Relaxed structures: R-3m Sr3P2O8(0001) on P63/mmc MoTe2(0001)

3 cells of Sr3P2O8(0001) on 7 of MoTe2(0001), with [1-100] along [5-4-10]; the film is strained by +1.0% and +1.0% in the plane and −0.3% along its normal. The learned potential PET-MAD placed the film on the substrate, for up to three pairs of terminations. DFT then relaxed up to 6 Å on each side of the interface, with the rest of the substrate held and the rest of the film rigid, and the same atoms of each slab alone.

The interface (28 Mo, 72 O, 18 P, 27 Sr and 56 Te atoms), relaxed in r2SCAN+rVV10:
201
Lattice="-1.7729 9.2123 0 -7.0916 -6.1415 0 0 0 60.48" pbc="T T F"
Te -7.097 -2.047 7.308
Te -3.551 -2.047 7.308
Te -5.324 1.024 7.308
Te -1.778 1.024 7.308
Te -7.097 4.094 7.308
Te -3.551 4.094 7.308
Te -1.778 7.165 7.308
Mo -7.099 -4.094 9.098
Mo -5.326 -1.023 9.098
Mo -1.78 -1.023 9.098
Mo -7.099 2.048 9.098
Mo -3.553 2.048 9.098
Mo -5.326 5.119 9.098
Mo -1.78 5.119 9.098
Te -7.098 -2.047 10.892
Te -3.552 -2.047 10.892
Te -5.325 1.023 10.892
Te -1.779 1.023 10.892
Te -7.098 4.094 10.892
Te -3.552 4.094 10.892
Te -1.779 7.165 10.892
Te -7.092 -4.094 14.37
Te -5.319 -1.024 14.37
Te -1.773 -1.024 14.37
Te -7.092 2.047 14.37
Te -3.546 2.047 14.37
Te -5.319 5.118 14.37
Te -1.773 5.118 14.37
Mo -7.092 -2.047 16.165
Mo -3.546 -2.047 16.165
Mo -5.319 1.024 16.165
Mo -1.773 1.024 16.165
Mo -7.092 4.094 16.165
Mo -3.546 4.094 16.165
Mo -1.773 7.165 16.165
Te -7.092 -4.094 17.96
Te -5.319 -1.024 17.96
Te -1.773 -1.024 17.96
Te -7.092 2.047 17.96
Te -3.546 2.047 17.96
Te -5.319 5.118 17.96
Te -1.773 5.118 17.96
Te -7.092 -2.047 21.489
Te -3.546 -2.047 21.489
Te -5.319 1.024 21.489
Te -1.773 1.024 21.489
Te -7.092 4.094 21.489
Te -3.546 4.094 21.489
Te -1.773 7.165 21.489
Mo -7.092 -4.094 23.285
Mo -5.319 -1.024 23.285
Mo -1.773 -1.024 23.285
Mo -7.092 2.047 23.285
Mo -3.546 2.047 23.285
Mo -5.319 5.118 23.285
Mo -1.773 5.118 23.285
Te -7.092 -2.047 25.08
Te -3.546 -2.047 25.08
Te -5.319 1.024 25.08
Te -1.773 1.024 25.08
Te -7.092 4.094 25.08
Te -3.546 4.094 25.08
Te -1.773 7.165 25.08
Te -7.084 -4.11 28.565
Te -5.307 -1.034 28.584
Te -1.755 -1.036 28.567
Te -7.082 2.045 28.569
Te -3.528 2.041 28.568
Te -5.307 5.104 28.566
Te -1.767 5.11 28.566
Mo -7.107 -2.074 30.36
Mo -3.51 -2.074 30.362
Mo -5.306 1.039 30.361
Mo -1.759 1.007 30.365
Mo -7.083 4.091 30.365
Mo -3.536 4.086 30.362
Mo -1.759 7.153 30.364
Te -5.312 -1.033 32.087
Te -7.086 -4.108 32.17
Te -1.753 -1.037 32.166
Te -7.079 2.046 32.157
Te -3.526 2.035 32.16
Te -5.311 5.103 32.172
Te -1.762 5.112 32.166
Sr -5.125 -1.23 35.432
Sr -8.685 2.874 35.37
Sr -3.366 3.899 35.359
O -7.77 -1.849 35.73
O -1.498 1.919 35.71
O -5.997 3.267 35.695
O -2.584 6.501 35.709
O -6.123 -3.745 35.769
O -2.462 -0.819 35.771
O -6.824 0.894 35.764
O -4.356 1.366 35.754
O -5.047 6.018 35.759
P -7.505 -3.272 36.269
P -5.727 1.856 36.27
P -3.944 6.965 36.28
O -5.14 -1.209 37.702
Sr -8.113 -0.208 37.68
Sr -2.755 0.849 37.684
O -8.68 2.886 37.671
O -3.363 3.901 37.668
Sr -6.302 4.877 37.683
O -7.545 -3.272 37.81
O -5.729 1.911 37.81
O -3.906 6.944 37.82
P -5.135 -1.22 39.232
P -8.68 2.875 39.206
P -3.361 3.898 39.204
O -4.835 -2.656 39.721
O -6.526 -0.763 39.731
O -4.042 -0.245 39.729
O -1.205 0.258 39.711
O -8.379 1.442 39.704
O -3.066 2.465 39.708
O -7.592 3.849 39.714
O -4.748 4.356 39.711
O -2.269 4.868 39.711
Sr -7.499 -3.269 40.237
Sr -5.726 1.849 40.237
Sr -3.953 6.967 40.237
Sr -8.089 -0.197 41.78
Sr -2.771 0.826 41.78
Sr -6.316 4.921 41.78
O -7.254 -4.921 42.322
O -6.189 -2.232 42.322
O -3.731 -1.629 42.325
O -5.481 0.197 42.322
O -7.277 2.465 42.325
O -4.416 2.886 42.322
O -1.958 3.489 42.325
O -3.709 5.315 42.322
O -2.643 8.004 42.322
P -5.135 -1.221 42.842
P -8.681 2.873 42.842
P -3.362 3.897 42.842
O -8.092 -0.198 44.206
O -2.774 0.825 44.206
O -6.32 4.92 44.206
Sr -7.496 -3.269 44.289
Sr -5.723 1.849 44.289
Sr -3.95 6.967 44.289
O -5.137 -1.221 44.371
O -8.683 2.874 44.371
O -3.365 3.897 44.371
P -8.09 -0.198 45.735
P -2.772 0.826 45.735
P -6.317 4.92 45.735
O -5.945 -3.879 46.256
O -7.745 -1.617 46.255
O -2.426 -0.594 46.255
O -7.033 0.811 46.252
O -4.172 1.238 46.256
O -1.714 1.834 46.252
O -5.972 3.501 46.255
O -5.26 5.929 46.252
O -2.399 6.356 46.256
Sr -5.135 -1.222 46.797
Sr -8.681 2.873 46.797
Sr -3.362 3.896 46.797
Sr -7.498 -3.268 48.34
Sr -5.725 1.85 48.34
Sr -3.952 6.968 48.34
O -4.841 -2.862 48.864
O -6.699 -0.654 48.864
O -3.858 -0.15 48.861
O -1.38 0.37 48.864
O -8.386 1.233 48.864
O -3.068 2.256 48.864
O -7.404 3.944 48.861
O -4.926 4.464 48.864
O -2.085 4.968 48.861
P -8.088 -0.199 49.366
P -2.77 0.825 49.366
P -6.315 4.919 49.366
O -7.498 -3.275 50.751
O -5.725 1.843 50.751
O -3.953 6.961 50.751
Sr -5.131 -1.221 50.897
O -8.09 -0.2 50.899
O -2.771 0.823 50.899
Sr -8.677 2.874 50.897
Sr -3.358 3.897 50.897
O -6.317 4.918 50.899
P -7.497 -3.27 52.293
P -5.724 1.848 52.293
P -3.951 6.966 52.293
O -7.174 -4.682 52.83
O -6.435 -2.283 52.822
O -3.562 -1.816 52.827
O -5.401 0.436 52.83
O -7.108 2.278 52.827
O -4.662 2.835 52.822
O -1.79 3.302 52.827
O -3.628 5.554 52.83
O -2.889 7.953 52.822
Sr -8.088 -0.2 53.19
Sr -2.769 0.823 53.19
Sr -6.315 4.918 53.19

The strained slab of R-3m Sr3P2O8(0001) alone (72 O, 18 P and 27 Sr atoms), relaxed in r2SCAN+rVV10:
117
Lattice="-1.7729 9.2123 0 -7.0916 -6.1415 0 0 0 32" pbc="T T F"
Sr -5.132 -1.223 7.097
Sr -8.679 2.871 7.098
Sr -3.361 3.896 7.097
O -6.126 -3.743 7.459
O -7.772 -1.848 7.452
O -2.454 -0.824 7.457
O -6.819 0.897 7.454
O -4.354 1.374 7.457
O -1.499 1.92 7.452
O -5.999 3.27 7.454
O -5.045 6.015 7.452
O -2.581 6.492 7.459
P -7.498 -3.271 7.99
P -5.724 1.847 7.99
P -3.952 6.965 7.992
O -5.139 -1.223 9.385
Sr -8.084 -0.202 9.398
Sr -2.766 0.827 9.398
O -8.682 2.872 9.385
O -3.364 3.893 9.385
Sr -6.311 4.917 9.398
O -7.505 -3.269 9.53
O -5.728 1.848 9.53
O -3.957 6.963 9.531
P -5.134 -1.223 10.921
P -8.68 2.871 10.921
P -3.361 3.894 10.921
O -4.836 -2.655 11.422
O -6.522 -0.765 11.424
O -4.042 -0.25 11.42
O -1.204 0.258 11.423
O -8.382 1.439 11.421
O -3.063 2.463 11.423
O -7.588 3.845 11.421
O -4.75 4.352 11.423
O -2.27 4.868 11.421
Sr -7.498 -3.271 11.949
Sr -5.725 1.847 11.949
Sr -3.952 6.965 11.949
Sr -8.088 -0.199 13.492
Sr -2.77 0.824 13.492
Sr -6.316 4.919 13.492
O -7.254 -4.922 14.034
O -6.188 -2.234 14.034
O -3.73 -1.631 14.038
O -5.481 0.196 14.034
O -7.276 2.464 14.038
O -4.415 2.884 14.034
O -1.958 3.487 14.038
O -3.708 5.314 14.034
O -2.643 8.002 14.034
P -5.134 -1.223 14.555
P -8.68 2.871 14.555
P -3.361 3.895 14.555
O -8.092 -0.2 15.918
O -2.773 0.823 15.918
O -6.319 4.918 15.918
Sr -7.495 -3.271 16.001
Sr -5.722 1.847 16.001
Sr -3.949 6.965 16.001
O -5.137 -1.223 16.084
O -8.682 2.872 16.084
O -3.364 3.895 16.084
P -8.09 -0.2 17.447
P -2.771 0.824 17.447
P -6.317 4.918 17.447
O -5.944 -3.881 17.969
O -7.744 -1.619 17.967
O -2.425 -0.595 17.967
O -7.032 0.809 17.965
O -4.171 1.237 17.969
O -1.714 1.833 17.965
O -5.971 3.499 17.967
O -5.259 5.927 17.965
O -2.398 6.355 17.969
Sr -5.134 -1.223 18.51
Sr -8.68 2.871 18.51
Sr -3.361 3.895 18.51
Sr -7.498 -3.27 20.053
Sr -5.725 1.848 20.053
Sr -3.952 6.966 20.053
O -4.84 -2.863 20.576
O -6.698 -0.656 20.577
O -3.857 -0.152 20.574
O -1.379 0.368 20.577
O -8.386 1.231 20.576
O -3.067 2.255 20.576
O -7.403 3.943 20.574
O -4.925 4.462 20.577
O -2.085 4.966 20.574
P -8.088 -0.2 21.079
P -2.769 0.823 21.079
P -6.315 4.917 21.079
O -7.498 -3.277 22.464
O -5.725 1.841 22.464
O -3.952 6.959 22.464
Sr -5.13 -1.222 22.609
O -8.089 -0.202 22.612
O -2.77 0.822 22.612
Sr -8.676 2.872 22.609
Sr -3.357 3.896 22.609
O -6.316 4.916 22.612
P -7.496 -3.272 24.006
P -5.723 1.846 24.006
P -3.95 6.964 24.006
O -7.173 -4.684 24.542
O -6.434 -2.284 24.535
O -3.562 -1.818 24.539
O -5.4 0.434 24.542
O -7.108 2.276 24.539
O -4.661 2.833 24.535
O -1.789 3.3 24.539
O -3.627 5.552 24.542
O -2.888 7.951 24.535
Sr -8.087 -0.202 24.903
Sr -2.768 0.822 24.903
Sr -6.314 4.916 24.903
